Relaxed structures: Pm-3m YAg(110) on F-43m AlAs(110)

4 cells of YAg(110) on 3 of AlAs(110), with [001] along [1-1-2]; the film is strained by −3.9% and −3.9% in the plane and +3.6% along its normal. The learned potential PET-MAD placed the film on the substrate, for up to three pairs of terminations. DFT then relaxed up to 6 Å on each side of the interface, with the rest of the substrate held and the rest of the film rigid, and the same atoms of each slab alone.

The interface (20 Ag, 27 Al, 27 As and 20 Y atoms), relaxed in r2SCAN+rVV10:
94
Lattice="4.0073 5.6672 0 -8.0146 5.6672 0 0 0 43.2" pbc="T T F"
As -2.008 4.08 6.964
As 2 4.08 6.964
As -2.008 9.747 6.964
Al -4.011 5.238 7.643
Al -0.003 5.238 7.643
Al -4.011 10.905 7.643
Al -2.003 2.849 9.086
Al 2.004 2.848 9.086
Al -2.003 8.516 9.086
As -0.001 1.425 9.199
As -4.008 7.093 9.199
As -0.001 7.093 9.199
As -2.003 4.222 11.163
As 2.005 4.222 11.163
Al -4.006 5.652 11.202
Al 0.001 5.652 11.202
As -2.003 9.889 11.163
Al -4.006 11.32 11.202
As 0 1.417 13.185
Al -2.004 2.834 13.185
Al 2.004 2.834 13.185
As -4.007 7.084 13.185
As 0 7.084 13.185
Al -2.004 8.501 13.185
Al 0 0 15.189
As -6.011 4.25 15.189
As -2.004 4.25 15.189
As 2.004 4.25 15.189
Al -4.007 5.667 15.189
Al 0 5.667 15.189
As 0 1.417 17.192
Al -2.004 2.834 17.192
Al 2.004 2.834 17.192
As -4.007 7.084 17.192
As 0 7.084 17.192
Al -2.004 8.501 17.192
As -5.985 4.232 19.222
As -2.034 4.251 19.173
As 2.01 4.279 19.179
Al -4.006 5.685 19.211
Al -0.028 5.665 19.223
Al -3.98 11.309 19.155
As 0.027 1.531 21.023
Al -2.078 2.761 21.101
As -3.956 7.056 21.244
Al -5.907 8.517 21.159
As -0.055 6.989 21.323
Al -2.01 8.549 21.286
Al -0.108 0.366 23.107
As -2.117 3.953 23.198
As 2.182 4.162 23.204
As -6.074 4.415 23.272
Al 0.013 5.374 23.308
Al -3.925 5.818 23.413
Y -0.382 8.125 24.717
Y -6.417 7.855 25.295
Ag -1.298 1.859 25.635
Ag -3.345 7.458 25.62
Y -3.987 10.331 25.615
Y -1.871 4.96 25.716
Ag 0.972 5.301 25.834
Ag -5.012 5.133 25.905
Ag -3.156 3.078 27.66
Ag -6.821 6.315 28
Ag -5.084 8.811 28.014
Y -0.051 3.411 28.22
Y -2.027 9.021 28.187
Y -3.891 6.12 28.331
Y 2.177 6.154 28.32
Ag -0.831 6.333 28.253
Ag -0.922 1.974 30.814
Ag -4.929 4.808 30.814
Y -1.924 4.808 30.814
Ag 1.082 4.808 30.814
Y -5.931 7.641 30.814
Ag -2.926 7.641 30.814
Y 0.08 7.641 30.814
Y -3.928 10.475 30.814
Y 0.078 3.391 33.412
Y -3.929 6.224 33.412
Y 2.082 6.224 33.412
Y -1.926 9.058 33.412
Ag -2.928 3.393 33.615
Ag -6.935 6.226 33.615
Ag -0.924 6.226 33.615
Ag -4.932 9.06 33.615
Ag -0.923 1.975 35.83
Ag -4.931 4.809 35.83
Ag 1.08 4.809 35.83
Ag -2.927 7.643 35.83
Y -1.926 4.809 36.19
Y -5.933 7.643 36.19
Y 0.078 7.643 36.19
Y -3.929 10.476 36.19

The strained slab of Pm-3m YAg(110) alone (20 Ag and 20 Y atoms), relaxed in r2SCAN+rVV10:
40
Lattice="4.0073 5.6672 0 -8.0146 5.6672 0 0 0 24" pbc="T T F"
Y -1.945 4.801 6.635
Y -5.953 7.635 6.635
Y 0.058 7.635 6.635
Y -3.949 10.469 6.635
Ag -0.944 1.968 7.049
Ag -4.951 4.801 7.049
Ag 1.06 4.801 7.049
Ag -2.947 7.635 7.049
Ag -2.947 3.385 9.183
Ag -6.954 6.218 9.183
Ag -0.943 6.218 9.183
Ag -4.951 9.052 9.183
Y 0.059 3.384 9.474
Y -3.949 6.218 9.474
Y 2.062 6.218 9.474
Y -1.945 9.052 9.474
Ag -0.943 1.967 11.995
Ag -4.95 4.801 11.995
Y -1.944 4.801 11.995
Ag 1.061 4.801 11.995
Y -5.952 7.634 11.995
Ag -2.946 7.634 11.995
Y 0.059 7.634 11.995
Y -3.948 10.468 11.995
Y 0.057 3.384 14.593
Y -3.95 6.217 14.593
Y 2.061 6.217 14.593
Y -1.946 9.051 14.593
Ag -2.948 3.386 14.796
Ag -6.956 6.219 14.796
Ag -0.945 6.219 14.796
Ag -4.952 9.053 14.796
Ag -0.944 1.968 17.011
Ag -4.951 4.802 17.011
Ag 1.06 4.802 17.011
Ag -2.947 7.635 17.011
Y -1.946 4.802 17.371
Y -5.953 7.636 17.371
Y 0.058 7.636 17.371
Y -3.95 10.469 17.371
